Relaxed structures from a DFT study of the CsCl-type RuAl(110) / about 10 Å of melt-quenched W2C / CsCl-type RuAl(110) junction

They can include metastable forms and reference structures, such as a clean host or a free molecule. Learned potentials proposed many of the starting structures, and made any amorphous part.

One of the parted halves (36 Al, 20 C, 36 Ru and 40 W atoms), relaxed in r2SCAN with the first 24 atoms held:
132
Lattice="8.9491 0 0 2.983 8.4373 0 0 0 43" pbc="T T F"
Al 1.492 0 6.5
Al 4.475 0 6.5
Al 7.458 0 6.5
Ru 2.983 2.109 6.5
Ru 5.966 2.109 6.5
Ru 8.949 2.109 6.5
Al 1.492 4.219 6.5
Al 4.475 4.219 6.5
Al 7.458 4.219 6.5
Ru 2.983 6.328 6.5
Ru 5.966 6.328 6.5
Ru 8.949 6.328 6.5
Ru 0 0 8.609
Ru 2.983 0 8.609
Ru 5.966 0 8.609
Al 1.492 2.109 8.609
Al 4.475 2.109 8.609
Al 7.458 2.109 8.609
Ru 2.983 4.219 8.609
Ru 5.966 4.219 8.609
Ru 8.949 4.219 8.609
Al 4.475 6.328 8.609
Al 7.458 6.328 8.609
Al 10.441 6.328 8.609
Al 1.495 0.006 10.704
Al 4.466 0.001 10.703
Al 7.46 0.001 10.714
Ru 2.984 2.114 10.715
Ru 5.966 2.105 10.716
Ru 8.947 2.108 10.724
Al 4.482 4.218 10.705
Al 7.454 4.217 10.704
Al 10.436 4.216 10.708
Ru 2.986 6.332 10.699
Ru 5.963 6.331 10.706
Ru 8.947 6.327 10.696
Ru 0.025 0.013 12.843
Ru 5.944 0.011 12.818
Al 1.484 2.132 12.842
Al 4.474 2.119 12.831
Al 7.466 2.092 12.844
Ru 2.991 4.225 12.814
Ru 5.973 4.202 12.844
Ru 8.932 4.208 12.836
Al 4.48 6.33 12.78
Al 7.456 6.331 12.769
Al 10.436 6.324 12.765
Ru 2.976 0.028 12.851
Al 10.429 8.247 14.706
Al 4.416 0.109 14.814
Al 4.499 4.132 14.802
Al 10.423 4.338 14.755
Al 1.53 0.048 14.893
Al 7.456 4.165 14.883
Ru 3.02 6.312 15.029
Ru 5.966 6.301 15.005
Ru 8.896 6.308 15.014
Ru 5.99 2.091 15.198
Ru 8.972 2.111 15.249
Ru 2.962 2.181 15.174
C 7.457 1.013 16.23
C 4.585 5.712 16.336
C 7.349 7.069 16.316
C 1.49 3.089 16.376
C 8.246 6.174 17.04
W 3.02 4.359 17.12
C 3.646 6.522 17.114
W 8.81 8.328 17.163
W 8.922 0.033 17.399
W 6.021 4.531 17.436
W 4.473 2.237 17.474
W 10.352 6.385 17.528
W 9.049 4.136 17.564
W 5.6 7.482 17.562
W 7.284 2.291 17.731
W 1.926 1.75 17.879
C 4.409 4.081 18.686
C 5.854 1.172 18.772
W 7.759 6.186 19.114
C 7.371 4.043 19.243
W 3.629 6.177 19.231
W 7.506 0.043 19.726
W 4.097 0.418 19.683
C 5.779 7.033 19.718
W 9.17 2.661 19.846
W 1.344 0.197 20.115
W 3.086 3.18 20.097
W 10.182 5.616 20.199
W 6.223 2.453 20.332
W 5.525 4.962 20.358
C 2.783 7.164 20.839
C 8.807 7.239 20.851
C 4.322 1.808 21.22
W 7.969 4.548 21.333
W 6.742 6.971 21.747
W 3.168 5.517 22.132
W 5.714 0.49 22.272
W 1.422 3.523 22.343
W 2.709 1.025 22.408
C 5.37 5.383 22.467
W 11.827 8.362 22.549
W 7.671 2.281 22.612
W 4.714 3.295 22.593
W 9.394 6.397 22.898
C 0.773 1.747 23.32
C 8.781 4.379 23.456
W 4.977 7.06 23.759
W 6.838 4.866 23.931
C 2.621 6.617 23.871
W 7.475 7.943 24.577
W 5.906 2.335 24.806
W 2.952 2.455 24.777
W 4.131 4.849 24.796
W 10.355 8.415 24.813
W 10.465 5.027 24.868
W 1.088 0.651 25.091
W 8.699 2.943 25.082
C 9.116 6.785 25.19
C 6.151 6.271 25.33
C 4.373 1.236 25.776
Ru 6.037 4.469 26.57
Ru 5.839 0.329 26.912
Ru 2.949 0.442 26.939
Ru 2.999 4.606 27.014
Al 7.519 6.519 26.969
Al 4.496 6.717 26.958
Ru 8.985 4.339 27.052
Ru 8.794 0.343 27.154
Al 10.356 6.645 27.18
Al 1.551 2.432 27.365
Al 7.24 2.367 27.433
Al 4.507 2.584 27.384

One of the parted halves (24 Al and 24 Ru atoms), relaxed in r2SCAN with the first 24 atoms held:
48
Lattice="8.9491 0 0 2.983 8.4373 0 0 0 43" pbc="T T F"
Al 1.318 0.562 33.419
Al 4.301 0.562 33.419
Al 7.284 0.562 33.419
Ru 2.81 2.671 33.419
Ru 5.793 2.671 33.419
Ru 8.776 2.671 33.419
Al 4.301 4.781 33.419
Al 7.284 4.781 33.419
Al 10.267 4.781 33.419
Ru 2.81 6.89 33.419
Ru 5.793 6.89 33.419
Ru 8.776 6.89 33.419
Ru 2.81 0.562 35.529
Ru 5.793 0.562 35.529
Ru 8.776 0.562 35.529
Al 1.318 2.671 35.529
Al 4.301 2.671 35.529
Al 7.284 2.671 35.529
Ru 2.81 4.781 35.529
Ru 5.793 4.781 35.529
Ru 8.776 4.781 35.529
Al 4.301 6.89 35.529
Al 7.284 6.89 35.529
Al 10.267 6.89 35.529
Al 1.318 0.555 29.246
Al 4.301 0.556 29.246
Al 7.284 0.556 29.246
Ru 2.809 2.666 29.223
Ru 5.792 2.664 29.223
Ru 8.776 2.665 29.222
Al 4.301 4.774 29.246
Al 7.284 4.773 29.246
Al 10.267 4.775 29.246
Ru 2.81 6.884 29.223
Ru 5.793 6.883 29.223
Ru 8.775 6.884 29.223
Ru 2.809 0.559 31.334
Ru 5.793 0.558 31.334
Ru 8.776 0.558 31.334
Al 1.318 2.667 31.323
Al 4.301 2.668 31.323
Al 7.284 2.667 31.322
Ru 2.81 4.777 31.334
Ru 5.793 4.777 31.334
Ru 8.776 4.777 31.334
Al 4.301 6.886 31.323
Al 7.284 6.886 31.323
Al 10.268 6.886 31.323
